Relaxed structures from a DFT study of W on Rh's site in Rh (Fm-3m)

They can include metastable forms and reference structures, such as a clean host or a free molecule. Learned potentials proposed many of the starting structures, and made any amorphous part.

A periodic cell (Rh215W), relaxed in r2SCAN:
216
Lattice="0 11.4064 11.4064 11.4064 0 11.4064 11.4064 11.4064 0" pbc="T T T"
W 0 0 0
Rh 1.889 1.889 0
Rh 3.822 3.822 0
Rh 5.703 5.703 0
Rh 7.584 7.584 0
Rh 9.518 9.518 0
Rh 1.889 0 1.889
Rh 0 1.889 1.889
Rh 3.8 1.901 1.901
Rh 1.901 3.8 1.901
Rh 5.704 3.801 1.903
Rh 3.801 5.704 1.903
Rh 7.605 5.702 1.903
Rh 5.702 7.605 1.903
Rh 9.505 7.607 1.901
Rh 7.607 9.505 1.901
Rh 11.406 9.518 1.889
Rh 9.518 11.406 1.889
Rh 3.822 0 3.822
Rh 1.901 1.901 3.8
Rh 5.704 1.903 3.801
Rh 0 3.822 3.822
Rh 3.8 3.8 3.8
Rh 7.604 3.803 3.803
Rh 1.903 5.704 3.801
Rh 5.703 5.703 3.803
Rh 9.503 5.702 3.801
Rh 3.803 7.604 3.803
Rh 7.607 7.607 3.8
Rh 11.406 7.584 3.822
Rh 5.702 9.503 3.801
Rh 9.505 9.505 3.8
Rh 7.584 11.406 3.822
Rh 11.406 11.406 3.807
Rh 5.703 0 5.703
Rh 3.801 1.903 5.704
Rh 7.605 1.903 5.702
Rh 1.903 3.801 5.704
Rh 5.703 3.803 5.703
Rh 9.503 3.801 5.702
Rh 0 5.703 5.703
Rh 3.803 5.703 5.703
Rh 7.603 5.703 5.703
Rh 11.406 5.703 5.703
Rh 1.903 7.605 5.702
Rh 5.703 7.603 5.703
Rh 9.503 7.605 5.704
Rh 13.31 7.605 5.704
Rh 3.801 9.503 5.702
Rh 7.605 9.503 5.704
Rh 11.406 9.506 5.7
Rh 15.208 9.503 5.704
Rh 5.703 11.406 5.703
Rh 9.506 11.406 5.7
Rh 13.307 11.406 5.7
Rh 7.605 13.31 5.704
Rh 11.406 13.307 5.7
Rh 9.503 15.208 5.704
Rh 7.584 0 7.584
Rh 5.702 1.903 7.605
Rh 9.505 1.901 7.607
Rh 3.803 3.803 7.604
Rh 7.607 3.8 7.607
Rh 11.406 3.822 7.584
Rh 1.903 5.702 7.605
Rh 5.703 5.703 7.603
Rh 9.503 5.704 7.605
Rh 13.31 5.704 7.605
Rh 0 7.584 7.584
Rh 3.8 7.607 7.607
Rh 7.604 7.604 7.604
Rh 11.406 7.605 7.605
Rh 15.209 7.604 7.604
Rh 1.901 9.505 7.607
Rh 5.704 9.503 7.605
Rh 9.505 9.505 7.605
Rh 13.307 9.505 7.605
Rh 17.109 9.503 7.605
Rh 3.822 11.406 7.584
Rh 7.605 11.406 7.605
Rh 11.406 11.406 7.605
Rh 15.208 11.406 7.605
Rh 5.704 13.31 7.605
Rh 9.505 13.307 7.605
Rh 13.307 13.307 7.605
Rh 7.604 15.209 7.604
Rh 11.406 15.208 7.605
Rh 9.503 17.109 7.605
Rh 9.518 0 9.518
Rh 7.607 1.901 9.505
Rh 11.406 1.889 9.518
Rh 5.702 3.801 9.503
Rh 9.505 3.8 9.505
Rh 3.801 5.702 9.503
Rh 7.605 5.704 9.503
Rh 11.406 5.7 9.506
Rh 15.208 5.704 9.503
Rh 1.901 7.607 9.505
Rh 5.704 7.605 9.503
Rh 9.505 7.605 9.505
Rh 13.307 7.605 9.505
Rh 17.109 7.605 9.503
Rh 0 9.518 9.518
Rh 3.8 9.505 9.505
Rh 7.605 9.505 9.505
Rh 11.406 9.505 9.505
Rh 15.208 9.505 9.505
Rh 1.889 11.406 9.518
Rh 5.7 11.406 9.506
Rh 9.505 11.406 9.505
Rh 13.308 11.406 9.505
Rh 17.113 11.406 9.506
Rh 7.605 13.307 9.505
Rh 11.406 13.308 9.505
Rh 15.208 13.307 9.505
Rh 5.704 15.208 9.503
Rh 9.505 15.208 9.505
Rh 13.307 15.208 9.505
Rh 7.605 17.109 9.503
Rh 11.406 17.113 9.506
Rh 9.518 1.889 11.406
Rh 7.584 3.822 11.406
Rh 11.406 3.807 11.406
Rh 5.703 5.703 11.406
Rh 9.506 5.7 11.406
Rh 13.307 5.7 11.406
Rh 3.822 7.584 11.406
Rh 7.605 7.605 11.406
Rh 11.406 7.605 11.406
Rh 15.208 7.605 11.406
Rh 1.889 9.518 11.406
Rh 5.7 9.506 11.406
Rh 9.505 9.505 11.406
Rh 13.308 9.505 11.406
Rh 17.113 9.506 11.406
Rh 3.807 11.406 11.406
Rh 7.605 11.406 11.406
Rh 11.406 11.406 11.406
Rh 15.208 11.406 11.406
Rh 19.006 11.406 11.406
Rh 5.7 13.307 11.406
Rh 9.505 13.308 11.406
Rh 13.308 13.308 11.406
Rh 17.113 13.307 11.406
Rh 7.605 15.208 11.406
Rh 11.406 15.208 11.406
Rh 15.208 15.208 11.406
Rh 9.506 17.113 11.406
Rh 13.307 17.113 11.406
Rh 11.406 19.006 11.406
Rh 7.605 5.704 13.31
Rh 11.406 5.7 13.307
Rh 5.704 7.605 13.31
Rh 9.505 7.605 13.307
Rh 13.307 7.605 13.307
Rh 7.605 9.505 13.307
Rh 11.406 9.505 13.308
Rh 15.208 9.505 13.307
Rh 5.7 11.406 13.307
Rh 9.505 11.406 13.308
Rh 13.308 11.406 13.308
Rh 17.113 11.406 13.307
Rh 7.605 13.307 13.307
Rh 11.406 13.308 13.308
Rh 15.208 13.307 13.307
Rh 19.013 13.308 13.308
Rh 9.505 15.208 13.307
Rh 13.307 15.208 13.307
Rh 17.109 15.208 13.31
Rh 20.912 15.206 13.308
Rh 11.406 17.113 13.307
Rh 15.208 17.109 13.31
Rh 13.308 19.013 13.308
Rh 15.206 20.912 13.308
Rh 9.503 5.704 15.208
Rh 7.604 7.604 15.209
Rh 11.406 7.605 15.208
Rh 5.704 9.503 15.208
Rh 9.505 9.505 15.208
Rh 13.307 9.505 15.208
Rh 7.605 11.406 15.208
Rh 11.406 11.406 15.208
Rh 15.208 11.406 15.208
Rh 9.505 13.307 15.208
Rh 13.307 13.307 15.208
Rh 17.109 13.31 15.208
Rh 20.912 13.308 15.206
Rh 11.406 15.208 15.208
Rh 15.209 15.209 15.209
Rh 19.013 15.206 15.206
Rh 13.31 17.109 15.208
Rh 17.11 17.11 15.209
Rh 15.206 19.013 15.206
Rh 13.308 20.912 15.206
Rh 9.503 7.605 17.109
Rh 7.605 9.503 17.109
Rh 11.406 9.506 17.113
Rh 9.506 11.406 17.113
Rh 13.307 11.406 17.113
Rh 11.406 13.307 17.113
Rh 15.208 13.31 17.109
Rh 13.31 15.208 17.109
Rh 17.11 15.209 17.11
Rh 15.209 17.11 17.11
Rh 19.01 17.11 17.11
Rh 17.11 19.01 17.11
Rh 11.406 11.406 19.006
Rh 13.308 13.308 19.013
Rh 15.206 15.206 19.013
Rh 17.11 17.11 19.01
Rh 19.013 19.013 19.013
Rh 20.912 20.912 19.013
Rh 15.206 13.308 20.912
Rh 13.308 15.206 20.912
Rh 20.912 19.013 20.912
Rh 19.013 20.912 20.912
